Relaxed surfaces of GeSi4H2 (P-3m1)

Miller indices refer to the conventional cell with roughly a = 3.9 Å, c = 19.6 Å. A slab's termination, or an adsorbate's site, needn't be the most stable one. Unless it was free, the lattice is the bulk crystal's, which may come from another functional.

A (0001) slab (2 Ge, 4 H and 8 Si atoms), relaxed in r2SCAN+D4 with the first 7 atoms held:
14
Lattice="3.8715 0 0 -1.9357 3.3528 0 0 0 32.0873" pbc="T T F"
Si 1.936 1.118 12.28
H 1.936 1.118 13.771
H 0 2.235 14.99
Si 0 2.235 16.481
Si 1.936 1.118 17.221
Ge 1.936 1.118 19.622
Ge 0 2.235 20.505
H 0 2.235 6.945
Si 0 2.235 8.44
Si 0 0 9.187
Si 0 0 11.536
Si 0 2.235 22.906
Si 1.936 1.118 23.649
H 1.936 1.118 25.144

A (01-14) slab (8 Ge, 16 H and 32 Si atoms), relaxed in r2SCAN+D4 with the first 18 atoms held:
56
Lattice="3.8715 0 0 0 23.5894 0 0 0 25.1331" pbc="T T F"
Si 0 10.832 10.556
H 0 14.332 10.854
H 1.936 3.539 11.521
Si 1.936 7.039 11.819
Si 0 1.068 11.87
Si 1.936 10.855 11.899
Ge 0 20.685 11.898
Si 1.936 2.312 12.369
H 1.936 13.965 12.466
H 1.936 5.812 12.667
Si 1.936 17.466 12.764
Si 1.936 8.922 13.234
Ge 0 22.682 13.235
Si 1.936 12.739 13.314
Si 0 18.709 13.263
H 1.936 16.239 13.612
H 0 5.445 14.279
Si 0 8.945 14.577
H 1.936 9.252 6.587
Ge 0 18.464 7.337
H 1.936 13.324 7.517
Si 1.936 14.816 7.462
Si 1.936 6.186 7.697
Si 0 16.01 7.716
Si 1.936 8.543 7.899
Si 0 5.456 8.75
H 0 1.642 8.751
Ge 1.936 18.677 8.975
H 0 4.025 9.155
Si 0 8.963 9.163
Si 1.936 22.766 9.277
Si 0 0.402 9.578
H 0 12.07 9.717
Si 0 15.644 10.124
Ge 1.936 20.691 10.403
Si 0 7.047 10.503
Si 1.936 16.891 10.555
Si 1.936 2.886 14.578
Si 0 12.73 14.631
Ge 1.936 22.676 14.73
Si 0 4.133 15.009
H 0 7.707 15.416
Si 0 19.375 15.555
Si 1.936 20.6 15.856
Si 0 10.814 15.97
H 0 15.752 15.978
Ge 1.936 1.1 16.158
Si 0 14.321 16.383
H 0 18.135 16.382
Si 1.936 11.235 17.234
Si 0 3.767 17.417
Si 1.936 13.592 17.436
H 1.936 6.453 17.616
Si 1.936 4.962 17.671
Ge 0 1.313 17.796
H 1.936 10.525 18.546

A (01-12) slab (8 Ge, 16 H and 32 Si atoms), relaxed in r2SCAN+D4:
56
Lattice="3.8715 0 0 0 20.5321 0 0 0 26.3198" pbc="T T F"
Si 1.936 3.222 6.888
H 1.936 13.116 7.227
H 0 5.633 7.279
Si 1.936 9.883 7.646
Si 0 4.213 7.738
Ge 1.936 1.233 7.95
Si 1.936 12.142 8.357
Si 0 8.951 8.512
H 0 7.47 8.611
Ge 0 0.325 8.961
Si 1.936 17.531 9.209
Si 0 12.288 9.682
Si 0 18.634 9.78
H 1.936 16.21 9.913
Si 0 4.209 10.113
H 1.936 6.669 10.526
Si 0 10.116 10.576
Ge 0 1.929 10.863
H 0 15.236 10.883
Si 1.936 5.241 10.969
Si 0 13.846 11.418
Si 1.936 9.793 11.857
Ge 1.936 1.421 12.221
Si 0 18.631 12.156
H 1.936 8.433 12.464
H 0 17.199 12.561
Si 1.936 13.545 12.717
Si 1.936 19.68 12.984
Si 1.936 5.232 13.335
Si 1.936 11.367 13.602
H 0 7.713 13.759
H 1.936 16.479 13.856
Ge 1.936 2.959 14.099
Si 0 6.282 14.164
Si 1.936 15.119 14.463
Si 0 11.066 14.902
H 0 9.676 15.437
Si 1.936 19.671 15.351
Ge 0 2.451 15.457
Si 0 14.796 15.743
H 1.936 18.243 15.793
Si 0 0.171 16.207
H 1.936 8.702 16.407
Si 0 6.278 16.54
Si 0 12.624 16.638
Si 1.936 7.381 17.111
Ge 0 4.055 17.359
H 0 17.442 17.709
Si 0 15.961 17.808
Si 1.936 12.77 17.963
Ge 1.936 3.147 18.37
Si 0 0.167 18.582
Si 1.936 15.029 18.674
H 0 19.279 19.041
H 1.936 11.796 19.092
Si 1.936 1.158 19.432

A (01-12) slab (8 Ge, 16 H and 32 Si atoms), relaxed in r2SCAN+D4:
56
Lattice="3.8715 0 0 0 20.5321 0 0 0 26.3198" pbc="T T F"
Si 1.936 3.183 6.885
H 1.936 13.242 7.232
H 0 5.604 7.276
Si 1.936 10.007 7.606
Si 0 4.182 7.734
Ge 1.936 1.2 7.966
Si 1.936 12.252 8.346
Si 0 9.045 8.442
H 0 7.561 8.503
Ge 0 0.283 8.979
Si 1.936 17.519 9.136
Si 0 12.365 9.675
H 1.936 16.146 9.738
Si 0 18.586 9.798
Si 0 4.187 10.105
H 1.936 6.649 10.497
Si 0 10.175 10.529
Ge 0 1.91 10.858
H 0 15.29 10.94
Si 1.936 5.225 10.955
Si 0 13.889 11.443
Si 1.936 9.824 11.805
Ge 1.936 1.412 12.23
Si 0 18.623 12.172
H 1.936 8.448 12.374
H 0 17.198 12.605
Si 1.936 13.552 12.736
Si 1.936 19.675 13
Si 1.936 5.237 13.32
Si 1.936 11.36 13.584
H 0 7.714 13.715
H 1.936 16.464 13.946
Ge 1.936 2.968 14.09
Si 0 6.289 14.148
Si 1.936 15.088 14.515
Si 0 11.023 14.877
H 0 9.622 15.38
Si 1.936 19.687 15.364
Ge 0 2.47 15.461
Si 0 14.737 15.791
H 1.936 18.263 15.823
Si 0 0.193 16.215
Si 0 6.326 16.522
H 1.936 8.766 16.582
Si 0 12.547 16.645
Si 1.936 7.393 17.184
Ge 0 4.097 17.341
H 0 17.351 17.817
Si 0 15.867 17.877
Si 1.936 12.66 17.974
Ge 1.936 3.18 18.354
Si 0 0.198 18.586
Si 1.936 14.906 18.714
H 0 19.308 19.044
H 1.936 11.67 19.087
Si 1.936 1.197 19.435

A (10-10) slab (8 Ge, 16 H and 32 Si atoms), relaxed in r2SCAN+D4:
56
Lattice="3.8715 0 0 0 19.4063 0 0 0 27.3111" pbc="T T F"
H 1.936 6.521 7.642
Si 0 9.124 7.605
Si 1.936 3.088 8.082
Si 1.936 7.942 8.083
H 0 12.309 8.264
Si 1.936 15.747 8.269
Ge 1.936 0.852 8.422
H 1.936 14.318 8.737
Si 0 11.021 9.013
Si 0 16.668 9.124
Ge 0 19.043 9.055
Si 0 3.733 9.227
H 0 5.23 9.285
Si 1.936 10.705 10.309
Si 1.936 8.354 10.425
H 0 14.393 11.267
Ge 0 0.517 11.385
Si 0 2.915 11.449
Si 0 15.882 11.359
Si 0 7.631 11.537
H 0 6.148 11.656
H 1.936 13.088 12.413
Si 1.936 11.598 12.468
Si 1.936 16.604 12.484
Ge 1.936 18.997 12.511
Si 1.936 3.584 12.606
H 1.936 5.072 12.685
Si 0 10.878 13.6
Si 0 8.528 13.711
H 1.936 14.334 14.626
Si 1.936 15.823 14.705
Ge 1.936 0.409 14.8
Si 1.936 2.802 14.827
Si 1.936 7.808 14.843
H 1.936 6.319 14.898
H 0 13.259 15.655
Si 0 11.776 15.774
Si 0 16.491 15.863
Ge 0 18.89 15.926
Si 0 3.524 15.952
H 0 5.013 16.044
Si 1.936 11.052 16.886
Si 1.936 8.701 17.002
H 0 14.177 18.026
Si 0 15.673 18.084
Si 0 2.738 18.187
Ge 0 0.364 18.256
Si 0 8.385 18.298
H 1.936 5.089 18.574
Ge 1.936 18.555 18.889
Si 1.936 3.659 19.042
H 0 7.097 19.047
Si 1.936 11.465 19.228
Si 1.936 16.318 19.229
Si 0 10.282 19.706
H 1.936 12.885 19.669
